Relaxed structures from a DFT study of Pt on W's site at the 1/2⟨111⟩ edge dislocation in W (Im-3m)

They can include metastable forms and reference structures, such as a clean host or a free molecule. Learned potentials proposed many of the starting structures, and made any amorphous part.

The defect in the dipole's cell (PtW608), relaxed in PBEsol with the first 430 atoms held:
609
Lattice="39.8148 0 0 0.4843 31.2347 -2.5757 0 0 7.7272" pbc="T T T"
W 19.298 15.622 -1.289
W 0.711 15.689 -1.291
W 3.355 15.82 -1.294
W 16.659 15.759 -1.286
W 6.01 15.929 -1.294
W 14.012 15.882 -1.284
W 8.679 15.984 -1.291
W 11.351 15.967 -1.287
W 0.592 20.234 -1.29
W 19.429 20.182 -1.291
W 3.272 20.339 -1.292
W 16.762 20.297 -1.286
W 5.967 20.417 -1.292
W 11.377 20.444 -1.288
W 14.076 20.389 -1.286
W 8.672 20.455 -1.29
W 3.152 24.807 -1.289
W 16.925 24.777 -1.291
W 5.909 24.88 -1.291
W 8.663 24.918 -1.29
W 11.415 24.911 -1.289
W 14.168 24.861 -1.289
W 40.011 29.091 -1.287
W 3.028 29.21 -1.289
W 17.08 29.177 -1.29
W 5.849 29.31 -1.29
W 14.257 29.289 -1.29
W 8.653 29.368 -1.291
W 11.45 29.361 -1.29
W 5.374 9.097 -0.057
W 7.901 9.272 -0.063
W 0.574 0.068 -0.001
W 17.627 0.074 -0.002
W 3.426 0.197 -0.001
W 14.772 0.211 -0.003
W 6.273 0.311 -0.003
W 11.928 0.324 0
W 9.102 0.365 -0.002
W 26.237 4.12 -0.001
W 29.012 4.095 0
W 31.789 4.123 0.001
W 23.455 4.192 0
W 34.573 4.195 0
W 20.657 4.295 0.002
W 37.372 4.295 -0.003
W 0.37 4.408 -0.006
W 17.84 4.415 0.005
W 3.21 4.536 -0.01
W 14.991 4.553 0.006
W 6.105 4.687 -0.01
W 12.079 4.715 -0.001
W 9.093 4.819 0
W 23.569 8.638 -0.002
W 26.292 8.576 -0.002
W 29.019 8.553 -0.001
W 31.748 8.574 0.001
W 34.474 8.634 0.002
W 20.855 8.729 0.001
W 37.193 8.722 -0.002
W 18.154 8.838 0.008
W 39.901 8.827 -0.008
W 2.76 8.949 -0.023
W 15.489 8.968 0.026
W 10.375 9.293 0.041
W 29.024 13.022 -0.001
W 31.713 13.048 0.002
W 23.664 13.137 -0.005
W 26.338 13.055 -0.004
W 34.39 13.124 0.003
W 37.052 13.234 0.002
W 21.007 13.252 -0.003
W 18.364 13.384 -0.001
W 39.701 13.363 0
W 2.523 13.502 -0.004
W 15.731 13.528 0.002
W 5.157 13.643 -0.005
W 7.801 13.742 -0.004
W 13.098 13.666 0.002
W 10.452 13.753 0
W 18.472 17.949 0.001
W 39.592 17.923 -0.003
W 2.43 18.047 -0.005
W 5.097 18.148 -0.005
W 15.82 18.071 0.002
W 7.779 18.21 -0.003
W 10.468 18.217 0
W 13.151 18.166 0.002
W 18.644 22.481 -0.005
W 2.308 22.552 -0.002
W 5.031 22.632 -0.004
W 15.933 22.578 -0.001
W 7.758 22.681 -0.003
W 10.486 22.687 -0.001
W 13.212 22.651 0
W 18.875 26.91 -0.005
W 2.158 26.983 0
W 16.072 27.02 -0.002
W 4.952 27.076 -0.002
W 7.733 27.134 -0.003
W 10.508 27.145 -0.002
W 13.285 27.104 -0.001
W 38.972 31.217 -0.001
W 12.895 9.13 0.063
W 7.845 6.914 1.249
W 22.458 2.027 1.288
W 36.509 2.071 1.286
W 19.623 2.152 1.289
W 39.346 2.193 1.285
W 2.385 2.325 1.284
W 16.77 2.29 1.288
W 13.895 2.44 1.286
W 5.261 2.468 1.286
W 8.141 2.579 1.282
W 11.014 2.568 1.288
W 28.098 6.325 1.287
W 30.85 6.332 1.288
W 22.591 6.436 1.289
W 25.346 6.362 1.287
W 33.605 6.383 1.288
W 19.829 6.534 1.292
W 36.365 6.465 1.286
W 17.058 6.646 1.3
W 39.13 6.564 1.281
W 2.091 6.674 1.271
W 4.908 6.789 1.259
W 14.248 6.765 1.31
W 11.331 6.902 1.325
W 25.418 10.831 1.284
W 28.12 10.79 1.286
W 30.826 10.796 1.288
W 33.528 10.847 1.29
W 22.728 10.913 1.284
W 36.219 10.936 1.29
W 20.054 11.022 1.287
W 38.894 11.047 1.287
W 17.401 11.149 1.293
W 1.731 11.175 1.279
W 4.355 11.326 1.27
W 14.775 11.3 1.302
W 6.958 11.479 1.267
W 9.565 11.543 1.288
W 12.173 11.461 1.306
W 22.818 15.442 1.283
W 36.124 15.464 1.291
W 20.178 15.576 1.285
W 38.766 15.598 1.287
W 1.592 15.734 1.284
W 17.539 15.714 1.289
W 14.896 15.844 1.292
W 4.239 15.86 1.281
W 12.24 15.945 1.29
W 6.899 15.955 1.283
W 9.57 15.986 1.287
W 1.483 20.271 1.284
W 17.653 20.261 1.288
W 4.169 20.369 1.283
W 6.868 20.435 1.285
W 12.278 20.431 1.289
W 14.973 20.361 1.29
W 9.574 20.457 1.287
W 1.309 24.746 1.289
W 17.845 24.745 1.283
W 4.072 24.835 1.286
W 15.086 24.836 1.286
W 6.828 24.898 1.285
W 9.58 24.921 1.286
W 12.332 24.899 1.287
W 1.141 29.131 1.288
W 18.025 29.135 1.285
W 3.97 29.246 1.286
W 6.786 29.336 1.285
W 12.383 29.343 1.285
W 15.196 29.255 1.286
W 9.586 29.374 1.285
W 3.644 8.994 2.544
W 6.228 9.16 2.504
W 8.746 9.3 2.54
W 18.579 0.028 2.575
W 1.525 0.112 2.575
W 4.377 0.238 2.574
W 15.724 0.166 2.573
W 7.218 0.338 2.571
W 12.874 0.291 2.574
W 10.042 0.362 2.574
W 27.163 4.106 2.575
W 29.937 4.099 2.576
W 32.716 4.143 2.576
W 24.384 4.164 2.575
W 35.505 4.226 2.575
W 21.591 4.258 2.577
W 38.308 4.331 2.572
W 1.313 4.449 2.568
W 18.781 4.373 2.579
W 15.946 4.505 2.583
W 4.167 4.583 2.566
W 7.089 4.737 2.574
W 13.058 4.661 2.581
W 10.076 4.81 2.566
W 24.476 8.614 2.573
W 27.2 8.563 2.574
W 29.928 8.555 2.576
W 32.656 8.59 2.577
W 21.758 8.696 2.575
W 35.381 8.661 2.577
W 19.052 8.8 2.581
W 38.098 8.755 2.572
W 0.982 8.865 2.564
W 16.375 8.921 2.593
W 13.754 9.07 2.625
W 11.222 9.255 2.642
W 27.232 13.038 2.573
W 29.921 13.024 2.576
W 24.554 13.105 2.571
W 32.607 13.068 2.578
W 21.891 13.211 2.572
W 35.28 13.158 2.579
W 19.244 13.339 2.574
W 37.936 13.276 2.577
W 0.766 13.408 2.574
W 16.608 13.479 2.577
W 3.401 13.55 2.571
W 13.976 13.623 2.578
W 6.037 13.683 2.571
W 11.336 13.732 2.577
W 8.685 13.758 2.573
W 19.353 17.905 2.576
W 0.66 17.966 2.572
W 16.705 18.033 2.577
W 3.317 18.084 2.57
W 14.043 18.138 2.578
W 5.99 18.174 2.571
W 8.675 18.219 2.573
W 11.364 18.205 2.576
W 16.838 22.548 2.574
W 3.215 22.581 2.572
W 14.12 22.63 2.576
W 5.939 22.653 2.572
W 8.667 22.688 2.573
W 11.395 22.68 2.575
W 3.09 27.016 2.574
W 17.005 26.986 2.572
W 5.88 27.1 2.573
W 8.658 27.144 2.573
W 11.433 27.137 2.574
W 14.212 27.08 2.574
W 20.015 31.216 2.575
W 3.022 6.712 3.841
W 5.87 6.835 3.829
W 5.223 11.382 3.842
W 7.826 11.514 3.846
W 20.57 2.109 3.864
W 37.454 2.111 3.861
W 0.48 2.236 3.86
W 17.724 2.243 3.864
W 3.342 2.372 3.86
W 14.856 2.39 3.862
W 6.223 2.512 3.862
W 11.973 2.532 3.86
W 9.099 2.584 3.859
W 26.263 6.345 3.862
W 29.015 6.322 3.863
W 31.768 6.345 3.864
W 23.51 6.408 3.863
W 34.524 6.407 3.863
W 20.75 6.499 3.866
W 37.286 6.497 3.86
W 0.238 6.599 3.854
W 17.984 6.607 3.872
W 15.193 6.724 3.884
W 8.96 6.919 3.85
W 12.319 6.864 3.899
W 26.318 10.813 3.861
W 29.022 10.786 3.862
W 31.728 10.808 3.864
W 23.624 10.882 3.859
W 34.427 10.874 3.866
W 20.943 10.983 3.861
W 37.113 10.971 3.865
W 18.283 11.105 3.866
W 39.78 11.088 3.86
W 2.609 11.222 3.852
W 15.648 11.246 3.874
W 13.041 11.413 3.883
W 10.437 11.53 3.874
W 21.058 15.53 3.86
W 37.005 15.508 3.865
W 39.646 15.643 3.862
W 18.419 15.668 3.863
W 2.473 15.778 3.858
W 15.778 15.802 3.867
W 5.124 15.897 3.857
W 13.127 15.916 3.867
W 7.788 15.974 3.86
W 10.46 15.981 3.864
W 18.542 20.222 3.863
W 2.377 20.306 3.859
W 15.868 20.331 3.865
W 5.068 20.395 3.859
W 7.77 20.447 3.861
W 13.178 20.412 3.865
W 10.476 20.453 3.863
W 2.231 24.778 3.863
W 16.005 24.808 3.861
W 4.99 24.859 3.861
W 7.746 24.911 3.861
W 10.498 24.919 3.862
W 13.25 24.882 3.862
W 18.971 29.092 3.86
W 2.086 29.171 3.863
W 16.137 29.217 3.861
W 4.91 29.28 3.861
W 13.319 29.319 3.861
W 7.72 29.356 3.861
W 10.518 29.371 3.861
W 16.676 0.12 5.149
W 5.325 0.277 5.149
W 13.822 0.253 5.149
W 8.161 0.356 5.148
W 36.438 4.259 5.149
W 39.246 4.369 5.146
W 2.259 4.491 5.142
W 5.133 4.634 5.141
W 11.078 4.768 5.137
W 25.384 8.593 5.149
W 39.001 8.79 5.146
W 1.873 8.905 5.135
W 4.513 9.043 5.108
W 7.064 9.223 5.073
W 28.128 13.027 5.149
W 25.445 13.078 5.147
W 22.777 13.173 5.147
W 20.125 13.295 5.148
W 1.645 13.455 5.149
W 4.278 13.598 5.146
W 6.918 13.717 5.147
W 38.711 17.879 5.149
W 1.544 18.008 5.147
W 4.206 18.118 5.146
W 6.884 18.195 5.147
W 17.742 22.515 5.148
W 4.122 22.608 5.147
W 6.848 22.669 5.148
W 17.939 26.949 5.147
W 6.806 27.119 5.148
W 9.583 27.148 5.149
W 15.141 27.052 5.149
W 39.438 0.025 5.15
W 2.475 0.155 5.151
W 10.984 0.347 5.151
W 25.311 4.14 5.151
W 28.088 4.098 5.151
W 30.863 4.108 5.152
W 22.524 4.224 5.152
W 33.644 4.167 5.151
W 19.72 4.334 5.154
W 16.896 4.459 5.158
W 14.028 4.606 5.156
W 8.095 4.783 5.159
W 28.11 8.556 5.15
W 30.838 8.562 5.152
W 33.565 8.611 5.153
W 22.663 8.666 5.15
W 36.287 8.69 5.151
W 19.952 8.763 5.154
W 17.263 8.878 5.163
W 14.616 9.017 5.187
W 12.057 9.2 5.225
W 9.556 9.3 5.156
W 30.817 13.033 5.152
W 33.499 13.094 5.154
W 36.167 13.195 5.154
W 38.819 13.319 5.152
W 17.486 13.431 5.151
W 14.854 13.577 5.154
W 12.218 13.703 5.154
W 9.568 13.762 5.15
W 20.233 17.86 5.15
W 17.589 17.992 5.153
W 14.932 18.106 5.154
W 9.572 18.221 5.15
W 12.259 18.189 5.153
W 1.403 22.52 5.151
W 15.027 22.606 5.151
W 9.577 22.69 5.15
W 12.304 22.668 5.151
W 1.223 26.947 5.152
W 4.022 27.047 5.15
W 12.358 27.123 5.15
W 20.968 31.17 5.151
W 35.567 2.032 6.438
W 21.515 2.067 6.44
W 18.675 2.197 6.44
W 38.399 2.151 6.436
W 1.431 2.28 6.436
W 15.814 2.339 6.439
W 4.301 2.42 6.437
W 12.933 2.49 6.436
W 7.182 2.55 6.436
W 10.057 2.582 6.439
W 27.181 6.332 6.438
W 29.933 6.325 6.439
W 24.428 6.383 6.439
W 32.686 6.362 6.44
W 35.444 6.435 6.438
W 21.671 6.467 6.441
W 38.208 6.53 6.435
W 1.163 6.636 6.426
W 18.907 6.569 6.446
W 3.961 6.749 6.413
W 6.849 6.882 6.393
W 27.219 10.799 6.437
W 29.924 10.788 6.439
W 32.629 10.825 6.441
W 21.835 10.947 6.436
W 24.52 10.855 6.435
W 35.324 10.903 6.442
W 38.005 11.008 6.439
W 0.849 11.131 6.433
W 19.167 11.063 6.44
W 16.523 11.196 6.447
W 3.483 11.273 6.424
W 6.089 11.435 6.417
W 8.694 11.537 6.429
W 21.938 15.485 6.435
W 37.886 15.553 6.44
W 16.128 6.685 6.456
W 13.293 6.811 6.466
W 10.273 6.922 6.451
W 13.906 11.357 6.457
W 11.304 11.501 6.455
W 29.905 19.717 -1.269
W 27.302 19.753 -1.3
W 32.512 19.804 -1.262
W 24.693 19.89 -1.308
W 22.074 20.048 -1.297
W 35.118 19.965 -1.272
W 37.75 20.109 -1.283
W 28.166 24.28 -1.326
W 25.274 24.434 -1.322
W 34.629 24.491 -1.26
W 22.46 24.559 -1.307
W 37.435 24.605 -1.275
W 0.388 24.713 -1.285
W 19.687 24.674 -1.297
W 28.528 28.655 -1.302
W 31.412 28.692 -1.298
W 25.659 28.754 -1.29
W 34.29 28.816 -1.289
W 22.777 28.907 -1.291
W 19.919 29.048 -1.292
W 37.161 28.961 -1.287
W 31.746 24.364 -1.234
W 26.541 22.046 -0.069
W 30.511 26.503 -0.051
W 26.382 17.546 -0.002
W 29.03 17.491 0.004
W 31.678 17.527 0.006
W 34.319 17.641 0.005
W 23.744 17.668 -0.004
W 21.112 17.813 -0.002
W 36.953 17.785 0.002
W 29.031 22.004 0.006
W 23.977 22.224 -0.034
W 34.093 22.19 0.05
W 36.728 22.335 0.016
W 21.332 22.366 -0.013
W 39.412 22.451 0.004
W 27.507 26.474 0.009
W 24.559 26.643 -0.01
W 33.457 26.604 0.012
W 36.333 26.748 0.007
W 21.694 26.785 -0.009
W 39.165 26.873 0.003
W 27.609 30.896 -0.005
W 30.431 30.883 -0.001
W 24.772 30.992 -0.003
W 33.268 30.962 -0.002
W 21.918 31.125 0
W 36.118 31.085 -0.002
W 31.545 22.016 0.083
W 26.24 24.372 1.248
Pt 29.664 24.351 1.213
W 25.277 1.925 1.286
W 28.079 1.869 1.286
W 30.875 1.886 1.286
W 33.683 1.96 1.288
W 25.47 15.329 1.283
W 28.136 15.266 1.286
W 30.807 15.272 1.292
W 33.472 15.345 1.294
W 28.169 19.738 1.275
W 30.771 19.749 1.313
W 25.559 19.83 1.268
W 33.38 19.85 1.311
W 22.95 19.997 1.276
W 35.993 20.014 1.3
W 20.314 20.138 1.284
W 38.633 20.153 1.29
W 32.73 24.382 1.331
W 23.397 24.519 1.264
W 35.577 24.529 1.31
W 20.608 24.636 1.277
W 38.359 24.642 1.296
W 29.492 28.645 1.28
W 26.617 28.713 1.28
W 32.371 28.728 1.287
W 23.733 28.86 1.284
W 35.251 28.867 1.288
W 20.868 29.002 1.285
W 38.114 29.005 1.288
W 27.386 21.988 2.516
W 24.849 22.172 2.531
W 27.263 17.516 2.574
W 29.913 17.492 2.578
W 24.623 17.623 2.572
W 32.559 17.56 2.581
W 35.197 17.688 2.581
W 21.99 17.765 2.573
W 37.832 17.832 2.576
W 29.894 22.007 2.6
W 34.969 22.24 2.61
W 22.222 22.323 2.558
W 19.544 22.443 2.569
W 37.621 22.376 2.588
W 0.5 22.487 2.578
W 28.488 26.427 2.585
W 31.477 26.487 2.56
W 25.522 26.591 2.56
W 34.419 26.65 2.579
W 22.644 26.741 2.565
W 37.283 26.792 2.582
W 19.811 26.871 2.57
W 40.101 26.911 2.578
W 28.553 30.875 2.57
W 31.376 30.901 2.575
W 25.72 30.953 2.573
W 34.217 31.001 2.575
W 22.87 31.079 2.575
W 37.069 31.128 2.574
W 32.399 22.058 2.663
W 26.43 19.79 3.844
W 23.824 19.948 3.849
W 27.212 24.341 3.813
W 24.335 24.48 3.839
W 21.532 24.598 3.847
W 26.213 1.9 3.862
W 29.009 1.869 3.863
W 31.808 1.904 3.863
W 23.399 1.99 3.863
W 34.624 1.995 3.863
W 26.359 15.303 3.859
W 29.026 15.26 3.864
W 31.697 15.289 3.868
W 23.702 15.401 3.858
W 34.357 15.382 3.869
W 29.037 19.707 3.862
W 31.637 19.765 3.886
W 34.249 19.907 3.886
W 21.196 20.094 3.857
W 36.87 20.064 3.872
W 39.519 20.194 3.863
W 30.802 24.287 3.919
W 33.694 24.445 3.897
W 36.506 24.567 3.882
W 18.766 24.71 3.857
W 39.282 24.678 3.869
W 27.576 28.669 3.855
W 30.451 28.653 3.86
W 24.694 28.807 3.859
W 33.326 28.765 3.857
W 36.205 28.913 3.863
W 21.822 28.957 3.86
W 39.063 29.049 3.865
W 25.502 17.583 5.149
W 22.867 17.717 5.147
W 28.228 21.951 5.101
W 25.706 22.119 5.098
W 23.105 22.276 5.126
W 20.441 22.404 5.141
W 29.484 26.391 5.139
W 26.495 26.53 5.144
W 32.484 26.542 5.148
W 23.594 26.695 5.14
W 20.752 26.83 5.143
W 26.665 30.919 5.145
W 29.492 30.869 5.147
W 32.322 30.928 5.15
W 35.167 31.042 5.148
W 38.02 31.172 5.15
W 28.146 17.497 5.15
W 30.796 17.503 5.159
W 33.439 17.599 5.156
W 36.075 17.736 5.156
W 30.709 21.96 5.224
W 33.232 22.138 5.217
W 35.842 22.29 5.178
W 38.513 22.414 5.159
W 35.383 26.703 5.16
W 38.224 26.834 5.156
W 23.821 31.035 5.151
W 27.146 1.882 6.438
W 29.941 1.872 6.438
W 32.745 1.931 6.438
W 24.339 1.955 6.437
W 27.247 15.28 6.437
W 29.917 15.262 6.441
W 32.584 15.315 6.445
W 24.586 15.364 6.433
W 35.24 15.421 6.444
